Relaxed surfaces of Pt8Ge (I4/mmm)

Miller indices refer to the conventional cell with roughly a = 8.4 Å, c = 4.0 Å. A slab's termination, or an adsorbate's site, needn't be the most stable one. Unless it was free, the lattice is the bulk crystal's, which may come from another functional.

A (301) slab with H added as an adsorbate (4 Ge, 1 H and 32 Pt atoms), relaxed in RPBE with the first 18 atoms held:
37
Lattice="8.4321 0 0 4.216 7.349 0 0 0 21.1711" pbc="T T F"
Pt 7.024 5.646 5.849
Pt 9.84 5.646 5.849
Ge 4.216 0.69 5.94
Pt 1.413 0.757 5.899
Pt 7.019 0.757 5.899
Pt 2.822 3.219 5.881
Pt 5.61 3.219 5.881
Pt 8.432 3.213 5.881
Pt 4.216 5.623 5.935
Pt 2.833 1.625 8.166
Pt 5.599 1.625 8.166
Pt 8.432 1.597 8.207
Ge 4.216 4.062 8.184
Pt 6.999 4.062 8.184
Pt 9.865 4.062 8.184
Pt 5.599 6.499 8.203
Pt 8.432 6.527 8.162
Pt 11.265 6.499 8.203
Pt 4.216 2.467 10.42
Pt 5.614 4.927 10.447
Pt 11.25 4.927 10.446
Pt 2.786 0.011 10.459
Pt 5.645 0.011 10.459
Ge 8.432 0.037 10.536
Pt 7.055 2.442 10.503
Pt 9.809 2.442 10.503
Pt 8.432 4.889 10.526
Pt 4.216 5.813 12.725
Pt 1.382 0.883 12.802
Pt 4.216 0.92 12.791
Pt 7.049 0.883 12.802
Pt 2.817 3.329 12.757
Pt 5.615 3.329 12.758
Ge 8.432 3.331 12.758
Pt 6.985 5.762 12.833
Pt 9.878 5.762 12.833
H 8.43 6.623 13.636

A (301) slab with H added as an adsorbate (4 Ge, 1 H and 32 Pt atoms), relaxed in RPBE with the first 18 atoms held:
37
Lattice="8.4321 0 0 4.216 7.349 0 0 0 21.1711" pbc="T T F"
Pt 7.024 5.646 5.849
Pt 9.84 5.646 5.849
Ge 4.216 0.69 5.94
Pt 1.413 0.757 5.899
Pt 7.019 0.757 5.899
Pt 2.822 3.219 5.881
Pt 5.61 3.219 5.881
Pt 8.432 3.213 5.881
Pt 4.216 5.623 5.935
Pt 2.833 1.625 8.166
Pt 5.599 1.625 8.166
Pt 8.432 1.597 8.207
Ge 4.216 4.062 8.184
Pt 6.999 4.062 8.184
Pt 9.865 4.062 8.184
Pt 5.599 6.499 8.203
Pt 8.432 6.527 8.162
Pt 11.265 6.499 8.203
Pt 4.21 2.465 10.418
Pt 5.633 4.942 10.438
Pt 5.725 0.013 10.476
Ge 8.442 0.019 10.528
Pt 1.361 2.371 10.528
Pt 7.042 2.484 10.482
Pt 2.837 4.892 10.469
Pt 8.499 4.881 10.52
Pt 7.075 7.331 10.461
Pt 5.598 3.323 12.74
Ge 8.482 3.345 12.744
Pt 4.305 5.797 12.705
Pt 1.567 0.757 12.818
Pt 4.318 0.863 12.76
Pt 7.211 0.967 12.785
Pt 2.783 3.299 12.772
Pt 7.159 5.679 12.813
Pt 9.98 5.834 12.926
H 10.115 5.93 14.473

A (301) slab (4 Ge and 32 Pt atoms), relaxed in RPBE with the first 18 atoms held:
36
Lattice="8.4321 0 0 4.216 7.349 0 0 0 21.1711" pbc="T T F"
Pt 7.024 5.646 5.849
Pt 9.84 5.646 5.849
Ge 4.216 0.69 5.94
Pt 1.413 0.757 5.899
Pt 7.019 0.757 5.899
Pt 2.822 3.219 5.881
Pt 5.61 3.219 5.881
Pt 8.432 3.213 5.881
Pt 4.216 5.623 5.935
Pt 2.833 1.625 8.166
Pt 5.599 1.625 8.166
Pt 8.432 1.597 8.207
Ge 4.216 4.062 8.184
Pt 6.999 4.062 8.184
Pt 9.865 4.062 8.184
Pt 5.599 6.499 8.203
Pt 8.432 6.527 8.162
Pt 11.265 6.499 8.203
Pt 4.216 2.464 10.421
Pt 2.823 4.915 10.433
Pt 5.609 4.915 10.434
Pt 2.781 0.007 10.453
Pt 5.651 0.007 10.453
Pt 7.058 2.432 10.51
Pt 9.806 2.432 10.51
Pt 8.432 4.883 10.523
Ge 8.432 0.036 10.566
Pt 2.806 3.317 12.748
Pt 5.626 3.317 12.748
Pt 4.216 5.787 12.709
Pt 1.397 0.852 12.803
Pt 4.216 0.864 12.76
Pt 7.034 0.852 12.803
Ge 8.432 3.386 12.765
Pt 7.02 5.779 12.801
Pt 9.843 5.779 12.801

A (301) slab with O2H added as an adsorbate (4 Ge, 1 H, 2 O and 32 Pt atoms), relaxed in RPBE with the first 18 atoms held:
39
Lattice="8.4321 0 0 4.216 7.349 0 0 0 21.1711" pbc="T T F"
Pt 7.024 5.646 5.849
Pt 9.84 5.646 5.849
Ge 4.216 0.69 5.94
Pt 1.413 0.757 5.899
Pt 7.019 0.757 5.899
Pt 2.822 3.219 5.881
Pt 5.61 3.219 5.881
Pt 8.432 3.213 5.881
Pt 4.216 5.623 5.935
Pt 2.833 1.625 8.166
Pt 5.599 1.625 8.166
Pt 8.432 1.597 8.207
Ge 4.216 4.062 8.184
Pt 6.999 4.062 8.184
Pt 9.865 4.062 8.184
Pt 5.599 6.499 8.203
Pt 8.432 6.527 8.162
Pt 11.265 6.499 8.203
Pt 5.615 0.011 10.444
Ge 8.429 0.095 10.441
Pt 4.215 2.486 10.424
Pt 5.612 4.897 10.433
Pt 2.719 0.052 10.452
Pt 7.061 2.433 10.529
Pt 9.832 2.515 10.548
Pt 8.398 4.911 10.521
Pt 11.23 4.924 10.46
Pt 4.199 5.93 12.589
Pt 4.183 0.86 12.729
Pt 6.933 0.818 12.809
Pt 1.308 1.012 12.845
Pt 5.761 3.347 12.791
Pt 2.887 3.376 12.829
Ge 8.43 3.396 12.768
Pt 9.741 5.754 12.82
Pt 6.937 5.908 12.795
O 3.336 3.37 14.812
O 4.799 3.475 15.007
H 4.889 4.438 15.184
